Relaxed surfaces of CrMnSe2 (C2/m)

Miller indices refer to the conventional cell with roughly a = 6.8 Å, b = 3.7 Å, c = 6.2 Å, beta = 94.1°. A slab's termination, or an adsorbate's site, needn't be the most stable one. Unless it was free, the lattice is the bulk crystal's, which may come from another functional.

A (100) slab (8 Cr, 8 Mn and 16 Se atoms), relaxed in r2SCAN:
32
Lattice="6.244 0 0 0.0066 7.3212 0 0 0 26.83" pbc="T T F"
Se 5.137 0.007 7.131
Se 5.141 3.668 7.131
Cr 0.276 1.842 8.318
Mn 3.692 1.831 8.304
Cr 0.279 5.503 8.318
Mn 3.695 5.491 8.304
Se 1.875 0.012 9.173
Se 1.878 3.673 9.173
Se 4.816 1.82 10.678
Se 4.82 5.481 10.678
Mn 3.061 3.635 11.597
Mn 3.065 7.296 11.597
Cr 6.23 3.656 11.781
Cr 6.233 7.317 11.781
Se 1.473 1.832 12.775
Se 1.476 5.493 12.775
Se 4.371 0.006 14.055
Se 4.374 3.667 14.055
Cr 5.861 1.842 15.049
Cr 5.865 5.503 15.049
Mn 2.786 1.863 15.233
Mn 2.789 5.524 15.233
Se 1.028 0.018 16.152
Se 1.031 3.678 16.152
Se 3.969 1.826 17.657
Se 3.972 5.486 17.657
Mn 2.152 0.007 18.526
Mn 2.156 3.668 18.526
Cr 5.572 3.656 18.512
Cr 5.575 7.317 18.512
Se 0.707 1.831 19.698
Se 0.71 5.492 19.698

A (20-1) slab (8 Cr, 8 Mn and 16 Se atoms), relaxed in r2SCAN:
32
Lattice="7.0305 0 0 -1.8924 7.0724 0 0 0 27.0154" pbc="T T F"
Mn 5.4 1.599 7.85
Se 0.66 2.145 8.448
Se -0.423 5.697 8.481
Cr 1.716 4.432 8.845
Se 3.035 6.56 8.936
Se 3.874 3.077 9.011
Cr 2.746 0.769 9.085
Mn -0.821 3.727 10.179
Mn -1.725 6.979 10.332
Se 1.45 4.209 11.71
Se 2.38 0.641 11.778
Cr 3.662 2.869 11.813
Se 5.884 1.606 12.038
Cr 2.719 6.441 11.995
Se 4.903 5.104 12.136
Mn 1.025 2.261 13.47
Mn 0.118 5.664 13.54
Se 3.271 2.82 14.873
Cr 5.454 1.484 15.015
Se 2.289 6.318 14.972
Se 0.655 0.211 15.231
Cr 4.511 5.056 15.196
Se -0.307 3.716 15.3
Mn 2.868 0.946 16.677
Mn 1.964 4.197 16.83
Cr 0.29 0.084 17.925
Se 4.3 4.847 17.998
Se 5.139 1.365 18.073
Cr -0.572 3.493 18.165
Se 1.566 2.228 18.528
Se 0.484 5.779 18.562
Mn 2.774 6.325 19.159

A (11-2) slab (6 Cr, 6 Mn and 12 Se atoms), relaxed in r2SCAN:
24
Lattice="3.9341 0 0 0.0985 8.7412 0 0 0 26.4963" pbc="T T F"
Se 2.078 3.945 7.188
Mn 0.118 2.311 7.724
Se 2.25 0.257 7.773
Cr 2.114 6.448 7.894
Se 0.093 6.176 9.459
Cr 0.291 8.721 9.583
Mn 1.925 4.124 9.744
Se 3.893 2.449 10.306
Se 1.738 8.5 11.734
Mn 3.731 6.784 12.121
Cr 1.58 2.297 12.274
Se 1.761 4.864 12.372
Se 3.33 1.99 14.122
Cr 3.512 4.556 14.22
Mn 1.361 0.07 14.374
Se 3.452 7.095 14.761
Se 1.199 4.405 16.188
Mn 3.167 2.73 16.75
Cr 0.965 6.873 16.911
Se 1.065 0.678 17.035
Cr 2.978 0.406 18.601
Se 2.842 6.597 18.722
Mn 1.04 4.542 18.771
Se 3.013 2.909 19.306
